Relaxed structures from a DFT study of an ordered monolayer of the phosphonic acid C6H6F9O3P (R-PO(OH)2 → RPO3H* + H*, R = 1H,1H,2H,2H-perfluorohexyl, H* on a surface anion) on bare α-Al2O3(0001)

They can include metastable forms, forms that only their symmetry keeps from distorting, and reference structures, such as a clean host or a free molecule. Many lattices were held, and may come from another functional. Learned potentials proposed many of the starting structures, and made any amorphous part.

A slab (40 Al, 12 C, 18 F, 12 H, 66 O and 2 P atoms), relaxed in rev-vdW-DF2 with the first 25 atoms held:
150
Lattice="-9.881 7.7793 0 -2.6948 -7.7793 0 0 0 36" pbc="T T F"
Al -2.694 -7.779 1
Al -3.592 -3.111 1
Al -8.084 -1.556 1
Al -4.49 1.556 1
Al -8.982 3.112 1
O -5.887 -5.154 1.137
O -3.316 -4.77 1.137
O -7.807 -3.214 1.137
O -5.167 -2.522 1.137
O -2.294 -2.043 1.137
O -9.658 -0.966 1.137
O -6.786 -0.487 1.137
O -4.214 -0.102 1.137
O -1.574 0.59 1.137
O -11.277 1.069 1.137
O -8.705 1.453 1.137
O -6.065 2.146 1.137
O -10.557 3.702 1.137
O -7.684 4.181 1.137
O -9.604 6.121 1.137
Al -1.796 -5.186 2.002
Al -6.287 -3.63 2.002
Al -2.694 -0.518 2.002
Al -7.185 1.038 2.002
Al -8.084 5.705 2.002
Al -4.486 -5.701 2.293
Al -5.388 -1.041 2.294
Al -9.878 0.515 2.309
Al -6.294 3.635 2.3
Al -10.776 5.186 2.303
O -2.913 -6.166 3.312
O -4.886 -4.097 3.284
O -2.083 -3.735 3.29
O -6.578 -2.166 3.321
O -3.802 -1.493 3.287
O -1.284 -0.988 3.316
O -11.055 -0.62 3.341
O -8.291 0.05 3.322
O -5.794 0.539 3.289
O -2.959 0.939 3.28
O -10.282 2.094 3.292
O -7.476 2.482 3.278
O -4.72 3.199 3.271
O -9.201 4.741 3.298
O -6.685 5.232 3.323
Al -4.499 1.571 4.115
Al -3.59 -3.106 4.187
Al -8.097 -1.56 4.24
Al -12.569 -0.002 4.239
Al -8.977 3.104 4.169
Al -1.806 -5.192 4.62
Al -6.309 -3.596 4.618
Al -2.649 -0.519 4.623
Al -7.183 1.021 4.647
Al -8.087 5.7 4.676
O -4.182 0.123 5.398
O -5.88 2.037 5.437
O -3.403 2.538 5.391
O -10.358 3.55 5.435
O -3.326 -4.566 5.486
O -4.984 -2.633 5.501
O -2.464 -2.144 5.496
O -8.703 1.613 5.491
O -7.847 4.048 5.478
O -7.786 -2.978 5.569
O -9.447 -1.044 5.576
O -6.964 -0.633 5.617
O -1.359 0.5 5.586
O -11.523 0.976 5.562
O -9.637 6.352 5.555
Al -4.588 -5.64 6.308
Al -5.264 -1.008 6.328
Al -9.969 0.537 6.401
Al -10.772 5.092 6.387
Al -6.291 3.643 6.523
Al -4.501 1.548 6.657
Al -3.575 -3.133 6.842
Al -8.931 3.06 6.764
Al -8.039 -1.6 6.923
Al -12.557 0.011 6.952
O -5.566 0.357 7.542
O -2.93 1.185 7.513
O -9.409 4.633 7.538
O -2.022 -3.535 7.604
O -4.019 -1.582 7.637
O -10.038 1.913 7.616
O -4.909 3.018 7.574
O -4.69 -4.297 7.656
O -10.983 -0.519 7.723
O -7.434 2.668 7.656
O -6.539 5.132 7.72
O -1.262 -0.909 7.951
O -2.784 -6.184 8.115
O -6.588 -2.278 8.08
O -8.154 -0.038 8.107
Al -2.986 -0.353 8.328
Al -8.133 5.564 8.298
Al -6.259 -4.081 8.41
Al -6.803 1.239 8.384
Al -11.288 2.827 8.414
H -3.632 -5.976 8.562
H -6.029 -1.638 8.572
H -8.986 0.045 8.624
H -1.026 -1.396 8.89
O -3.643 0.248 9.903
O -10.533 3.361 9.943
O -5.941 1.474 9.953
O -3.729 2.832 9.995
O -8.567 5.112 10.001
O -1.107 -1.899 10.187
P -4.44 1.494 10.376
P -10.017 4.742 10.472
F -5.988 -1.027 11.501
F -2.777 -4.971 11.71
F -8.25 -2.595 11.991
C -4.437 1.417 12.186
H -6.607 1.478 12.347
C -9.884 4.509 12.26
H -3.607 0.761 12.48
H -4.192 2.427 12.543
H -9.156 3.706 12.456
F -10.82 1.898 12.585
H -2.103 -2.811 12.674
H -9.456 5.443 12.656
C -1.919 -4.93 12.794
C -5.995 -0.519 12.789
F -1.199 0.653 12.783
C -5.757 0.976 12.828
F -8.341 -0.123 12.86
C -1.332 -3.534 12.988
C -7.812 -2.39 13.264
C -7.366 -0.904 13.425
F -6.75 -3.223 13.503
F -4.997 -1.182 13.479
F -6.747 3.752 13.839
H -5.759 1.256 13.894
C -3.274 -6.884 13.976
C -2.745 -5.414 14.028
F -12.099 0.036 14.099
H -11.05 4.393 14.067
F -3.815 -4.566 14.183
C -8.958 -2.822 14.238
F -9.972 -1.929 14.222
F -7.309 -0.61 14.766
F -1.892 -0.806 14.984
F -2.752 1.211 14.988
C -1.598 0.513 15.102
F -1.96 -5.315 15.151
F -8.504 -2.951 15.502
F -1.077 0.73 16.328

A slab (40 Al, 12 C, 18 F, 12 H, 66 O and 2 P atoms), relaxed in rev-vdW-DF2 with the first 25 atoms held:
150
Lattice="-9.881 7.7793 0 -2.6948 -7.7793 0 0 0 36" pbc="T T F"
Al -2.694 -7.779 1
Al -3.592 -3.111 1
Al -8.084 -1.556 1
Al -4.49 1.556 1
Al -8.982 3.112 1
O -5.887 -5.154 1.137
O -3.316 -4.77 1.137
O -7.807 -3.214 1.137
O -5.167 -2.522 1.137
O -2.294 -2.043 1.137
O -9.658 -0.966 1.137
O -6.786 -0.487 1.137
O -4.214 -0.102 1.137
O -1.574 0.59 1.137
O -11.277 1.069 1.137
O -8.705 1.453 1.137
O -6.065 2.146 1.137
O -10.557 3.702 1.137
O -7.684 4.181 1.137
O -9.604 6.121 1.137
Al -1.796 -5.186 2.002
Al -6.287 -3.63 2.002
Al -2.694 -0.518 2.002
Al -7.185 1.038 2.002
Al -8.084 5.705 2.002
Al -4.491 -5.704 2.288
Al -5.392 -1.036 2.301
Al -9.876 0.517 2.309
Al -6.286 3.633 2.306
Al -10.777 5.185 2.297
O -2.908 -6.174 3.3
O -4.889 -4.117 3.275
O -2.07 -3.743 3.275
O -6.583 -2.172 3.296
O -3.801 -1.487 3.269
O -1.284 -0.99 3.301
O -11.067 -0.626 3.328
O -8.31 0.07 3.317
O -5.796 0.566 3.298
O -2.962 0.943 3.295
O -10.275 2.093 3.302
O -7.471 2.492 3.321
O -4.712 3.185 3.287
O -9.199 4.736 3.316
O -6.687 5.232 3.318
Al -3.59 -3.119 4.139
Al -8.087 -1.542 4.225
Al -0.004 0.002 4.202
Al -4.493 1.563 4.162
Al -8.979 3.095 4.211
Al -6.29 -3.596 4.624
Al -2.702 -0.512 4.623
Al -11.668 2.544 4.619
Al -8.07 5.719 4.636
Al -7.187 1.039 4.675
O -3.292 -4.581 5.446
O -4.955 -2.611 5.429
O -2.431 -2.152 5.428
O -4.212 0.133 5.44
O -7.804 -3.005 5.526
O -6.968 -0.605 5.509
O -5.864 2.099 5.52
O -3.405 2.55 5.481
O -10.347 3.525 5.459
O -7.892 4.091 5.536
O -9.496 -1.073 5.576
O -1.382 0.467 5.558
O -11.486 0.951 5.574
O -8.704 1.662 5.573
O -9.645 6.322 5.564
Al -10.765 5.046 6.283
Al -4.534 -5.66 6.376
Al -6.328 3.669 6.428
Al -5.368 -1.04 6.467
Al -9.878 0.537 6.619
Al -3.549 -3.085 6.701
Al -4.455 1.567 6.742
Al -0.024 -0.017 6.826
Al -8.023 -1.549 6.864
Al -8.958 3.065 6.897
O -4.645 -4.239 7.518
O -1.994 -3.442 7.547
O -3.961 -1.594 7.555
O -5.569 0.467 7.563
O -2.921 1.154 7.602
O -6.498 -2.003 7.702
O -11.099 -0.426 7.731
O -8.438 -0.003 7.746
O -7.368 2.653 7.723
O -9.396 4.695 7.671
O -6.469 5.073 7.701
O -3.061 -6.223 7.783
O -10.196 2.076 7.784
O -4.689 3.14 7.929
Al -8.033 5.702 7.968
O -1.287 -0.873 8.127
Al -1.824 -4.977 8.335
Al -7.08 0.981 8.269
Al -5.937 -3.5 8.385
Al -3.079 -0.383 8.387
H -3.715 -6.355 8.515
H -1.022 -1.737 8.513
H -5.401 3.074 8.602
O -2.672 -4.602 9.889
O -4.019 -0.293 9.918
O -5.151 -3.585 10.028
O -6.416 0.929 9.976
F -8.035 6.011 10.086
F -7.918 -1.567 10.4
O -4.673 -6.022 10.563
P -4.082 -4.614 10.563
P -5.119 0.468 10.68
H -3.4 1.755 11.016
F -7.186 4.156 10.998
F -9.97 4.505 11.005
O -4.426 1.737 11.293
C -7.763 5.335 11.299
H -5.453 -1.681 11.582
C -8 -1.61 11.778
C -9.161 5.055 11.942
C -5.657 -0.675 11.986
F -9.937 -0.224 11.962
C -9.511 -1.512 12.137
H -3.516 -2.982 12.227
F -7.593 -2.877 12.156
H -7.548 0.434 12.199
C -3.72 -4.065 12.255
C -7.129 -0.555 12.434
F -9.721 6.199 12.383
H -2.792 -4.572 12.561
H -5.828 -4.029 12.837
H -4.985 -0.535 12.845
F -9.036 4.187 12.965
C -4.865 -4.405 13.213
H -4.962 -5.496 13.317
F -9.669 -1.84 13.458
H -7.215 -0.71 13.521
F -4.515 -2.441 14.518
C -4.648 -3.821 14.59
F -6.925 -3.431 15.132
F -3.485 -4.302 15.161
F -3.411 2.319 15.511
C -5.82 -4.12 15.574
C -5.572 -3.758 17.074
F -4.992 -2.524 17.163
F -4.728 -4.682 17.616
F -7.646 -2.674 17.635
F -4.88 2.914 17.811
C -6.861 -3.725 17.958
F -6.499 -3.605 19.255
